Relaxed structures: P63/mmc Ti2AlN(0001) on Fm-3m PaN(111)

4 cells of Ti2AlN(0001) on 3 of PaN(111), with [2-1-10] along [1-21]; the film is strained by +1.6% and +1.6% in the plane and −0.8% along its normal. The learned potential PET-MAD placed the film on the substrate, for up to three pairs of terminations. DFT then relaxed up to 6 Å on each side of the interface, with the rest of the substrate held and the rest of the film rigid, and the same atoms of each slab alone.

The interface (8 Al, 23 N, 15 Pa and 16 Ti atoms), relaxed in r2SCAN+rVV10:
62
Lattice="0 6.0446 0 -5.2347 -3.0223 0 0 0 40.32" pbc="T T F"
N -3.489 -0.013 7.021
N -5.234 3.009 7.021
N -1.744 3.009 7.021
Pa -5.231 -1.02 7.891
Pa -3.486 2.002 7.891
Pa -1.741 5.025 7.891
N -1.745 1.002 9.539
N -3.49 4.025 9.539
N 0 4.025 9.539
Pa -3.479 -0.006 10.869
Pa -5.224 3.016 10.869
Pa -1.734 3.016 10.869
N -1.745 -1.007 12.317
N -3.49 2.015 12.317
N 0 2.015 12.317
Pa -3.49 -2.015 13.742
Pa -1.745 1.007 13.742
Pa 0 4.03 13.742
N -5.234 -3.015 15.171
N -3.487 -0.003 15.17
N -1.752 3.022 15.17
Pa -1.747 -1.004 16.591
Pa -3.489 2.016 16.592
Pa -0.003 2.015 16.592
N -3.493 -2.012 18.013
N -1.745 1.009 18.035
N -0.001 4.031 18.054
Pa -3.511 0.014 19.415
Pa -1.733 3.039 19.415
Pa 0 6.027 19.416
Ti -0.019 4.026 22.106
Ti -2.596 -0.515 22.169
Ti -0.031 1.043 22.169
Ti -2.662 2.486 22.168
N -4.375 -0.5 23.314
N -1.763 1.007 23.313
N -4.383 2.519 23.315
N -1.761 4.026 23.316
Ti -3.506 -2.013 24.45
Ti -0.883 -0.503 24.451
Ti -3.508 1.007 24.451
Ti -0.889 2.525 24.451
Al -2.634 -0.506 26.677
Al -0.017 1.005 26.677
Al -2.634 2.516 26.677
Al -0.017 4.027 26.677
Ti -3.509 -2.016 28.869
Ti -0.892 -0.505 28.869
Ti -3.509 1.006 28.869
Ti -0.892 2.517 28.869
N -4.381 -0.504 30.008
N -1.764 1.007 30.008
N -4.381 2.518 30.008
N -1.764 4.029 30.008
Ti -2.635 -0.505 31.166
Ti -0.018 1.006 31.166
Ti -2.635 2.517 31.166
Ti -0.018 4.028 31.166
Al -3.501 -2.012 33.383
Al -0.884 -0.5 33.383
Al -3.501 1.011 33.383
Al -0.884 2.522 33.383

The strained slab of P63/mmc Ti2AlN(0001) alone (8 Al, 8 N and 16 Ti atoms), relaxed in r2SCAN+rVV10:
32
Lattice="0 6.0446 0 -5.2347 -3.0223 0 0 0 25.6" pbc="T T F"
Ti -2.626 -0.504 7.193
Ti -0.009 1.007 7.193
Ti -2.626 2.518 7.193
Ti -0.009 4.029 7.193
N -4.37 -0.501 8.301
N -1.752 1.01 8.301
N -4.37 2.521 8.301
N -1.752 4.032 8.301
Ti -3.496 -2.011 9.451
Ti -0.879 -0.5 9.451
Ti -3.496 1.011 9.451
Ti -0.879 2.522 9.451
Al -2.625 -0.503 11.681
Al -0.007 1.008 11.681
Al -2.625 2.519 11.681
Al -0.007 4.031 11.681
Ti -3.499 -2.012 13.874
Ti -0.882 -0.501 13.874
Ti -3.499 1.01 13.874
Ti -0.882 2.521 13.874
N -4.371 -0.5 15.012
N -1.754 1.011 15.012
N -4.371 2.522 15.012
N -1.754 4.033 15.012
Ti -2.626 -0.502 16.17
Ti -0.008 1.01 16.17
Ti -2.626 2.521 16.17
Ti -0.008 4.032 16.17
Al -3.491 -2.008 18.388
Al -0.874 -0.497 18.388
Al -3.491 1.014 18.388
Al -0.874 2.526 18.388

The interface (8 Al, 23 N, 15 Pa and 16 Ti atoms), relaxed in r2SCAN+rVV10:
62
Lattice="0 6.0446 0 -5.2347 -3.0223 0 0 0 40.32" pbc="T T F"
Pa -3.483 -2.01 7.459
Pa -5.228 1.012 7.459
Pa -1.738 1.012 7.459
N -3.493 0.001 8.725
N -0.004 0.001 8.725
N -1.748 3.024 8.725
Pa -5.229 -1.007 10.203
Pa -3.485 2.016 10.203
Pa -1.74 5.038 10.203
N -3.499 -2.014 11.662
N -1.754 1.008 11.662
N -0.009 4.03 11.662
Pa -3.49 0 13.068
Pa 0 0 13.068
Pa -1.745 3.022 13.068
N -1.745 -1.007 14.493
N -3.49 2.015 14.493
N 0 2.015 14.493
Pa -3.49 -2.015 15.929
Pa -1.745 1.007 15.918
Pa 0 4.029 15.93
N -3.453 0.013 17.372
N -0.03 0.023 17.371
N -1.75 2.985 17.374
Pa -5.214 -0.995 18.79
Pa -3.51 2.024 18.789
Pa -1.739 5.015 18.792
N -1.746 1.013 19.754
N -3.489 4.028 20.216
N -0.001 4.026 20.288
Ti -4.319 -0.507 21.628
Ti -4.384 2.551 21.631
Ti -1.767 3.992 21.628
Ti -1.744 1.001 21.669
N -3.495 1.025 22.785
N -0.852 2.512 22.785
N -0.885 5.522 22.788
N -3.49 4.027 22.89
Ti -5.233 -2.022 23.939
Ti -2.622 -0.501 23.938
Ti -5.233 1.006 23.933
Ti -2.609 2.521 23.938
Al -4.362 -0.509 26.163
Al -1.745 1.002 26.163
Al -4.362 2.513 26.163
Al -1.745 4.025 26.163
Ti -2.62 -0.507 28.356
Ti -0.002 1.004 28.356
Ti -2.62 2.515 28.356
Ti -0.002 4.026 28.356
N -3.491 1.005 29.494
N -0.874 2.516 29.494
N -3.491 4.027 29.494
N -0.874 5.538 29.494
Ti -4.363 -0.508 30.652
Ti -1.746 1.003 30.652
Ti -4.363 2.515 30.652
Ti -1.746 4.026 30.652
Al -5.229 -2.014 32.87
Al -2.612 -0.503 32.87
Al -5.229 1.008 32.87
Al -2.612 2.519 32.87

The slab of Fm-3m PaN(111) alone (15 N and 15 Pa atoms), relaxed in r2SCAN+rVV10:
30
Lattice="0 6.0446 0 -5.2347 -3.0223 0 0 0 25.6" pbc="T T F"
Pa -3.483 -2.01 6.635
Pa -5.228 1.012 6.635
Pa -1.738 1.012 6.635
N -3.493 0.001 7.9
N -0.004 0.001 7.9
N -1.748 3.024 7.9
Pa -5.229 -1.007 9.379
Pa -3.485 2.016 9.379
Pa -1.74 5.038 9.379
N -3.499 -2.014 10.838
N -1.754 1.008 10.838
N -0.009 4.03 10.838
Pa -3.49 0 12.244
Pa 0 0 12.244
Pa -1.745 3.022 12.244
N -1.745 -1.007 13.669
N -3.49 2.015 13.669
N 0 2.015 13.669
Pa -3.489 -2.015 15.093
Pa -5.234 1.007 15.092
Pa -1.744 1.007 15.093
N -3.492 0.001 16.577
N -0.002 0.001 16.577
N -1.747 3.023 16.577
Pa -3.49 2.014 18.046
Pa 0 2.015 18.046
Pa -1.745 5.037 18.046
N -3.49 -2.015 18.878
N -1.745 1.007 18.878
N 0 4.03 18.879

The interface (8 Al, 23 N, 15 Pa and 16 Ti atoms), relaxed in r2SCAN+rVV10:
62
Lattice="0 6.0446 0 -5.2347 -3.0223 0 0 0 40.32" pbc="T T F"
N -3.489 -0.013 7.078
N -5.234 3.009 7.078
N -1.744 3.009 7.078
Pa -5.231 -1.02 7.948
Pa -3.486 2.002 7.948
Pa -1.741 5.025 7.948
N -1.745 1.002 9.595
N -3.49 4.025 9.595
N 0 4.025 9.595
Pa -3.479 -0.006 10.925
Pa -5.224 3.016 10.925
Pa -1.734 3.016 10.925
N -1.745 -1.007 12.374
N -3.49 2.015 12.374
N 0 2.015 12.374
Pa -3.49 -2.015 13.798
Pa -1.745 1.007 13.798
Pa 0 4.03 13.798
N -3.488 0.003 15.229
N -1.748 3.024 15.229
N 0 6.042 15.228
Pa -0.001 2.015 16.631
Pa -1.747 -1.007 16.654
Pa -3.491 2.016 16.659
N -5.231 1.039 18.086
N -1.776 1 18.087
N -3.47 4.01 18.089
Pa -3.554 -0.052 19.498
Pa -0.02 0.08 19.5
Pa -1.67 2.998 19.501
Al -2.324 0.621 22.117
Al -0.004 2.02 22.104
Al -2.864 3.743 22.118
Al -0.06 4.729 22.121
Ti -3.497 -0.939 24.349
Ti -0.829 0.489 24.353
Ti -3.495 2.027 24.375
Ti -0.924 3.507 24.353
N -4.351 -2.502 25.502
N -1.751 -1 25.501
N -4.385 0.524 25.503
N -1.754 2.003 25.503
Ti -2.624 0.508 26.649
Ti -0.008 2.021 26.643
Ti -2.625 3.535 26.649
Ti -0.01 5.043 26.651
Al -3.497 -0.999 28.865
Al -0.879 0.512 28.865
Al -3.497 2.024 28.865
Al -0.879 3.535 28.865
Ti -2.626 0.509 31.083
Ti -0.008 2.02 31.083
Ti -2.626 3.532 31.083
Ti -0.008 5.043 31.083
N -4.37 -2.512 32.207
N -1.753 -1 32.207
N -4.37 0.511 32.207
N -1.753 2.022 32.207
Ti -3.496 -1.005 33.336
Ti -0.879 0.506 33.336
Ti -3.496 2.017 33.336
Ti -0.879 3.528 33.336

The strained slab of P63/mmc Ti2AlN(0001) alone (8 Al, 8 N and 16 Ti atoms), relaxed in r2SCAN+rVV10:
32
Lattice="0 6.0446 0 -5.2347 -3.0223 0 0 0 25.6" pbc="T T F"
Al -2.626 0.516 7.201
Al -0.009 2.027 7.201
Al -2.626 3.538 7.201
Al -0.008 5.049 7.201
Ti -3.496 -0.988 9.397
Ti -0.878 0.523 9.397
Ti -3.496 2.034 9.397
Ti -0.878 3.545 9.397
N -4.372 -2.505 10.565
N -1.755 -0.994 10.565
N -4.372 0.517 10.565
N -1.755 2.028 10.565
Ti -2.629 0.514 11.711
Ti -0.012 2.025 11.711
Ti -2.629 3.536 11.711
Ti -0.012 5.047 11.711
Al -3.5 -0.993 13.918
Al -0.883 0.518 13.918
Al -3.5 2.029 13.918
Al -0.883 3.541 13.918
Ti -2.629 0.515 16.137
Ti -0.012 2.026 16.137
Ti -2.629 3.537 16.137
Ti -0.012 5.048 16.137
N -4.374 -2.506 17.26
N -1.756 -0.995 17.26
N -4.374 0.516 17.26
N -1.756 2.028 17.26
Ti -3.499 -1 18.39
Ti -0.882 0.512 18.39
Ti -3.499 2.023 18.39
Ti -0.882 3.534 18.39
